Relaxed crystal structures

SiCH3 (P-3), relaxed in r2SCAN+rVV10:
{"group": "P-3", "cell": {"a": 3.854, "c": 7.756}, "sites": [["Si", "2d", "1/3", "2/3", 0.0508], ["C", "2d", "1/3", "2/3", 0.2962], ["H", "6g", 0.612, 0.6987, 0.3471]]}

GeSiH3 (C2/m), relaxed in r2SCAN+rVV10:
{"group": "C2/m", "cell": {"a": 15.696, "b": 3.952, "c": 4.895, "beta": 106.79}, "sites": [["Ge", "4i", 0.0766, 0, 0.9931], ["Si", "4i", 0.6509, 0, 0.2064], ["H", "4i", 0.0739, 0, 0.6776], ["H", "4i", 0.6549, 0, 0.5138], ["H", "4i", 0.7442, 0, 0.1896]]}

PtSiS3 (C2/m), relaxed in r2SCAN+rVV10:
{"group": "C2/m", "cell": {"a": 14.085, "b": 3.433, "c": 9.159, "beta": 109.44}, "sites": [["Pt", "4i", 0.1153, 0, 0.4812], ["Si", "4i", 0.4199, 0, 0.1972], ["S", "4i", 0.1228, 0, 0.9537], ["S", "4i", 0.3267, 0, 0.341], ["S", "4i", 0.4192, 0, 0.7]]}

NaSiB3 (R-3m), relaxed in r2SCAN+rVV10:
{"group": "R-3m", "cell": {"a": 5.05, "c": 15.939}, "sites": [["Na", "6c", 0, 0, 0.2206], ["Si", "6c", 0, 0, 0.4259], ["B", "18h", 0.1159, 0.8841, 0.0448]]}

ZnSiSe3 (I-42d), relaxed in r2SCAN+rVV10:
{"group": "I-42d", "cell": {"a": 5.668, "c": 29.653}, "sites": [["Zn", "4a", 0, 0, 0], ["Zn", "4b", 0, 0, 0.5], ["Si", "8c", 0, 0, 0.3362], ["Se", "8d", 0.2531, 0.25, 0.125], ["Se", "16e", 0.251, 0.7575, 0.0474]]}

BiSiS3 (R-3), relaxed in optB86b-vdW:
{"group": "R-3", "cell": {"a": 6.54, "c": 19.638}, "sites": [["Bi", "6c", 0, 0, 0.3331], ["Si", "6c", 0, 0, 0.0582], ["S", "18f", 0.3141, -0.0016, 0.0911]]}

GeSiH3 (P-3), relaxed in r2SCAN+rVV10:
{"group": "P-3", "cell": {"a": 4.121, "c": 9.074}, "sites": [["Ge", "2d", "1/3", "2/3", 0.0431], ["Si", "2d", "1/3", "2/3", 0.3064], ["H", "6g", 0.6737, 0.6744, 0.3632]]}

KSiB3 (R-3m), relaxed in r2SCAN+rVV10:
{"group": "R-3m", "cell": {"a": 5.15, "c": 16.729}, "sites": [["K", "6c", 0, 0, 0.2127], ["Si", "6c", 0, 0, 0.4233], ["B", "18h", 0.1149, 0.8851, 0.0422]]}
